Relaxed structures: Pd3Sb2S2

One point defect at a time was put into Pd3Sb2S2: S vacancy; Pd-on-Sb antisite; B interstitial. The perfect cell has 28 atoms. Its lattice was held, and the atoms relaxed.

Pd3Sb2S2 (I213), relaxed in r2SCAN:
{"group": "I2_13", "cell": {"a": 8.244}, "sites": [["Pd", "12b", 0, 0.25, 0.2896], ["S", "8a", 0.218, 0.282, 0.718], ["Sb", "8a", 0.0117, 0.0117, 0.0117]]}

Pd3Sb2S2 (I213), relaxed in PBEsol:
{"group": "I2_13", "cell": {"a": 8.142}, "sites": [["Pd", "12b", 0, 0.25, 0.2865], ["S", "8a", 0.216, 0.284, 0.716], ["Sb", "8a", 0.01, 0.01, 0.01]]}

A neutral S vacancy in Pd3Sb2S2 (I213), 28-atom cell, relaxed in r2SCAN (doubtful: the cells may differ in a second way, such as a distortion that only some of them made, so their differences needn't come from the stated change):
{"group": "R3", "cell": {"a": 11.659, "c": 14.28}, "sites": [["Pd", "9b", 0.1116, 0.6859, 0.9317], ["Pd", "9b", 0.1173, 0.6845, 0.4338], ["Pd", "9b", 0.1649, 0.065, 0.0789], ["Pd", "9b", 0.1813, 0.0568, 0.5681], ["S", "3a", 0, 0, 0.4703], ["S", "9b", 0.022, 0.4834, 0.0093], ["S", "9b", 0.0245, 0.4796, 0.5088], ["Sb", "3a", 0, 0, 0.2398], ["Sb", "3a", 0, 0, 0.7164], ["Sb", "9b", 0.0208, 0.5364, 0.7581], ["Sb", "9b", 0.1552, 0.3695, 0.5806]]}

A neutral S vacancy in Pd3Sb2S2 (I213), 28-atom cell, relaxed in PBEsol:
{"group": "R3", "cell": {"a": 11.514, "c": 14.102}, "sites": [["Pd", "9b", 0.1082, 0.6864, 0.9293], ["Pd", "9b", 0.1102, 0.6775, 0.4308], ["Pd", "9b", 0.1664, 0.0701, 0.0811], ["Pd", "9b", 0.1787, 0.0591, 0.5674], ["S", "3a", 0, 0, 0.4655], ["S", "9b", 0.0209, 0.4826, 0.0092], ["S", "9b", 0.0253, 0.4746, 0.5094], ["Sb", "3a", 0, 0, 0.2432], ["Sb", "3a", 0, 0, 0.7227], ["Sb", "9b", 0.0181, 0.5258, 0.7552], ["Sb", "9b", 0.1677, 0.357, 0.5852]]}

A neutral Pd-on-Sb antisite in Pd3Sb2S2 (I213), 28-atom cell, relaxed in r2SCAN (doubtful: the cells may differ in a second way, such as a distortion that only some of them made, so their differences needn't come from the stated change):
{"group": "R3", "cell": {"a": 11.659, "c": 14.28}, "sites": [["Pd", "3a", 0, 0, 0.2188], ["Pd", "9b", 0.1069, 0.6869, 0.9342], ["Pd", "9b", 0.1193, 0.6843, 0.4331], ["Pd", "9b", 0.1776, 0.0658, 0.5698], ["Pd", "9b", 0.1837, 0.0651, 0.0732], ["S", "3a", 0, 0, 0.466], ["S", "3a", 0, 0, 0.9776], ["S", "9b", 0.0248, 0.4811, 0.5128], ["S", "9b", 0.0254, 0.4864, 0.0083], ["Sb", "3a", 0, 0, 0.7219], ["Sb", "9b", 0.0182, 0.5398, 0.7642], ["Sb", "9b", 0.1451, 0.3522, 0.5763]]}

A neutral Pd-on-Sb antisite in Pd3Sb2S2 (I213), 28-atom cell, relaxed in PBEsol (doubtful: this method may have relaxed the cell to another structure than the given one):
{"group": "R3", "cell": {"a": 11.514, "c": 14.102}, "sites": [["Pd", "3a", 0, 0, 0.2249], ["Pd", "9b", 0.1012, 0.6845, 0.9291], ["Pd", "9b", 0.1124, 0.6812, 0.4284], ["Pd", "9b", 0.1762, 0.0712, 0.5715], ["Pd", "9b", 0.1841, 0.0732, 0.0748], ["S", "3a", 0, 0, 0.4624], ["S", "3a", 0, 0, 0.9751], ["S", "9b", 0.0283, 0.4801, 0.5125], ["S", "9b", 0.0286, 0.4841, 0.0075], ["Sb", "3a", 0, 0, 0.7354], ["Sb", "9b", 0.0022, 0.5048, 0.2527], ["Sb", "9b", 0.012, 0.5202, 0.7576]]}

A neutral B interstitial in Pd3Sb2S2 (I213), 28-atom cell, relaxed in r2SCAN:
29
Lattice="8.2444 0 0 0 0 -8.2444 0 8.2444 0" pbc="T T T"
Pd 2.104 7.772 -8.118
S 3.78 4.39 -8.005
S 4.424 7.998 -8.026
Pd 3.994 2.062 -7.942
Sb 6.319 2.083 -6.385
Sb 1.807 1.755 -6.326
Sb 2.421 5.885 -6.272
Pd 7.907 8.126 -6.242
Pd 0.427 4.128 -6.119
Sb 6.384 5.844 -5.983
S 4.784 0.294 -5.081
S 4.005 3.236 -4.287
Pd 4.2 6.373 -4.257
Pd 6.325 3.686 -4.148
B 3.932 1.385 -3.968
S 7.89 0.219 -3.921
Pd 2.003 0.411 -3.869
S 0.363 3.899 -3.799
Pd 8.224 6.187 -3.697
Sb 2.254 6.402 -2.282
Sb 5.982 6.199 -2.175
Pd 4.127 0.282 -2.083
Pd 3.813 4.188 -2.126
Sb 6.117 2.131 -1.97
Sb 2.027 2.172 -1.915
Pd 8.186 1.957 -0.276
S 8.038 7.854 -0.291
S 0.158 4.324 -0.199
Pd 6.078 4.461 -0.064

A neutral B interstitial in Pd3Sb2S2 (I213), 28-atom cell, relaxed in PBEsol:
29
Lattice="8.1415 0 0 0 0 -8.1415 0 8.1415 0" pbc="T T T"
Pd 2.075 7.753 -8.019
Pd 4.003 2.074 -7.914
S 3.75 4.383 -7.925
S 4.391 7.895 -7.871
Sb 6.259 2.122 -6.325
Sb 1.874 1.796 -6.224
Pd 7.851 7.999 -6.167
Pd 0.379 4.051 -6.042
Sb 6.218 5.79 -5.969
Sb 2.11 6.073 -5.931
S 4.781 0.237 -5.058
S 3.897 3.148 -4.27
Pd 6.171 3.71 -4.094
Pd 4.142 6.291 -4.147
Pd 1.991 0.257 -3.868
S 7.775 0.299 -3.866
B 3.883 1.289 -3.925
S 0.316 3.863 -3.731
Pd 0.032 6.168 -3.715
Pd 3.811 4.079 -2.114
Sb 2.188 6.216 -2.131
Sb 5.964 6.154 -2.132
Pd 4.113 0.178 -2.045
Sb 6.067 2.029 -2.017
Sb 2.036 2.062 -1.895
Pd 8.083 1.934 -0.282
S 7.913 7.75 -0.318
S 0.22 4.282 -0.219
Pd 6.035 4.377 -0.117
